Relaxed surfaces of Al11Ir7Os3 (Cmmm)

Miller indices refer to the conventional cell with roughly a = 62.1 Å, b = 4.3 Å, c = 4.3 Å. A slab's termination, or an adsorbate's site, needn't be the most stable one. Unless it was free, the lattice is the bulk crystal's, which may come from another functional.

A (100) slab (22 Al, 14 Ir and 6 Os atoms), relaxed in r2SCAN:
42
Lattice="4.2625 0 0 0 4.2622 0 0 0 43.8902" pbc="T T F"
Al 0 0 7.252
Al 2.131 2.131 7.252
Os 2.131 0 8.503
Os 0 2.131 8.502
Al 0 0 10.004
Al 2.131 2.131 10.004
Ir 2.131 0 11.536
Ir 0 2.131 11.535
Al 0 0 13.015
Al 2.131 2.131 13.015
Ir 2.131 0 14.506
Ir 0 2.131 14.503
Al 0 0 16.028
Al 2.131 2.131 16.028
Ir 2.131 0 17.486
Os 0 2.131 17.484
Al 0 0 18.936
Al 2.131 2.131 18.936
Ir 2.131 0 20.464
Ir 0 2.131 20.465
Al 0 0 21.945
Al 2.131 2.131 21.945
Ir 2.131 0 23.427
Ir 0 2.131 23.426
Al 0 0 24.955
Al 2.131 2.131 24.955
Ir 2.131 0 26.404
Os 0 2.131 26.406
Al 0 0 27.862
Al 2.131 2.131 27.862
Ir 2.131 0 29.384
Ir 0 2.131 29.388
Al 0 0 30.875
Al 2.131 2.131 30.875
Ir 2.131 0 32.354
Ir 0 2.131 32.356
Al 0 0 33.886
Al 2.131 2.131 33.886
Os 2.131 0 35.387
Os 0 2.131 35.389
Al 0 0 36.638
Al 2.131 2.131 36.638

A (100) slab with CO added as an adsorbate (44 Al, 1 C, 28 Ir, 1 O and 12 Os atoms), relaxed in r2SCAN with the first 44 atoms held:
86
Lattice="4.2625 4.2622 0 -4.2625 4.2622 0 0 0 43.8902" pbc="T T F"
Al 0 0 6.002
Al -2.131 2.131 6.002
Al 2.131 2.131 6.002
Al 0 4.262 6.002
Os 0 2.131 7.252
Os -2.131 4.262 7.253
Os 2.131 4.262 7.253
Os 0 6.393 7.252
Al 0 0 8.754
Al -2.131 2.131 8.754
Al 2.131 2.131 8.754
Al 0 4.262 8.754
Ir 0 2.131 10.285
Ir -2.131 4.262 10.286
Ir 2.131 4.262 10.286
Ir 0 6.393 10.285
Al 0 0 11.765
Al -2.131 2.131 11.765
Al 2.131 2.131 11.765
Al 0 4.262 11.765
Ir 0 2.131 13.253
Ir -2.131 4.262 13.256
Ir 2.131 4.262 13.256
Ir 0 6.393 13.253
Al 0 0 14.778
Al -2.131 2.131 14.778
Al 2.131 2.131 14.778
Al 0 4.262 14.778
Os 0 2.131 16.234
Ir -2.131 4.262 16.236
Ir 2.131 4.262 16.236
Os 0 6.393 16.234
Al 0 0 17.686
Al -2.131 2.131 17.686
Al 2.131 2.131 17.686
Al 0 4.262 17.686
Ir 0 2.131 19.215
Ir -2.131 4.262 19.214
Ir 2.131 4.262 19.214
Ir 0 6.393 19.215
Al 0 0 20.695
Al -2.131 2.131 20.695
Al 2.131 2.131 20.695
Al 0 4.262 20.695
Ir 0 2.131 22.176
Ir -2.131 4.262 22.174
Ir 2.131 4.262 22.177
Ir 0 6.393 22.174
Al 0 0 23.712
Al -2.131 2.131 23.712
Al 2.131 2.131 23.711
Al 0 4.262 23.711
Ir -2.132 4.262 25.148
Os 0 2.131 25.158
Ir 2.131 4.262 25.156
Os 0 6.393 25.153
Al 0 0 26.613
Al -2.131 2.131 26.613
Al -0.001 4.263 26.612
Al -2.13 6.392 26.612
Ir 0.001 2.132 28.142
Ir -2.132 4.262 28.115
Ir 2.13 4.261 28.142
Ir 0 6.393 28.129
Al -2.132 2.141 29.636
Al -4.253 4.261 29.636
Al -0.015 4.269 29.64
Al -2.125 6.378 29.64
Ir -0.001 2.131 31.114
Ir -2.134 4.259 31.076
Ir 2.129 4.26 31.113
Ir 0.008 6.401 31.09
Al 2.133 2.144 32.66
Al 0.013 4.264 32.66
Al 4.204 4.302 32.684
Al 2.171 6.335 32.684
Os -2.158 4.236 33.996
Os 0.019 6.412 34.059
Os 0.048 2.179 34.196
Os 2.095 4.226 34.306
Al -2.131 2.171 35.548
Al -4.223 4.263 35.548
Al -0.139 4.362 35.553
Al -2.032 6.255 35.553
C -2.381 4.012 36.255
O -1.423 4.97 36.841

A (100) slab with CO added as an adsorbate (44 Al, 1 C, 28 Ir, 1 O and 12 Os atoms), relaxed in r2SCAN with the first 44 atoms held:
86
Lattice="4.2625 4.2622 0 -4.2625 4.2622 0 0 0 43.8902" pbc="T T F"
Al 0 0 6.002
Al -2.131 2.131 6.002
Al 2.131 2.131 6.002
Al 0 4.262 6.002
Os 0 2.131 7.252
Os -2.131 4.262 7.253
Os 2.131 4.262 7.253
Os 0 6.393 7.252
Al 0 0 8.754
Al -2.131 2.131 8.754
Al 2.131 2.131 8.754
Al 0 4.262 8.754
Ir 0 2.131 10.285
Ir -2.131 4.262 10.286
Ir 2.131 4.262 10.286
Ir 0 6.393 10.285
Al 0 0 11.765
Al -2.131 2.131 11.765
Al 2.131 2.131 11.765
Al 0 4.262 11.765
Ir 0 2.131 13.253
Ir -2.131 4.262 13.256
Ir 2.131 4.262 13.256
Ir 0 6.393 13.253
Al 0 0 14.778
Al -2.131 2.131 14.778
Al 2.131 2.131 14.778
Al 0 4.262 14.778
Os 0 2.131 16.234
Ir -2.131 4.262 16.236
Ir 2.131 4.262 16.236
Os 0 6.393 16.234
Al 0 0 17.686
Al -2.131 2.131 17.686
Al 2.131 2.131 17.686
Al 0 4.262 17.686
Ir 0 2.131 19.215
Ir -2.131 4.262 19.214
Ir 2.131 4.262 19.214
Ir 0 6.393 19.215
Al 0 0 20.695
Al -2.131 2.131 20.695
Al 2.131 2.131 20.695
Al 0 4.262 20.695
Ir 0 2.131 22.175
Ir -2.131 4.262 22.176
Ir 2.131 4.262 22.176
Ir 0 6.393 22.175
Al 0 0 23.709
Al -2.131 2.132 23.709
Al 2.131 2.132 23.709
Al 0 4.263 23.709
Os 0 2.132 25.155
Ir -2.131 4.263 25.154
Ir 2.131 4.263 25.154
Os 0 6.394 25.155
Al 0 0.001 26.607
Al -2.131 2.132 26.608
Al 2.131 2.132 26.607
Al 0 4.263 26.607
Ir 0.001 2.132 28.135
Ir -2.131 4.264 28.131
Ir 2.131 4.263 28.131
Ir -0.001 6.394 28.135
Al 0 0.001 29.62
Al -2.131 2.132 29.622
Al 2.131 2.132 29.623
Al 0 4.263 29.62
Ir 0 2.133 31.101
Ir -2.131 4.263 31.099
Ir 2.131 4.264 31.099
Ir 0 6.395 31.101
Al 0 0.002 32.634
Al -2.131 2.133 32.642
Al 2.131 2.133 32.643
Al 0 4.264 32.634
Os 0.014 2.133 34.131
Os -2.131 4.278 34.129
Os 2.131 4.25 34.129
Os -0.014 6.395 34.131
Al 0 0.002 35.382
Al -2.131 2.133 35.361
Al 0 4.264 35.382
Al 2.131 2.134 35.487
C -2.131 6.387 37.495
O -2.131 6.379 38.64
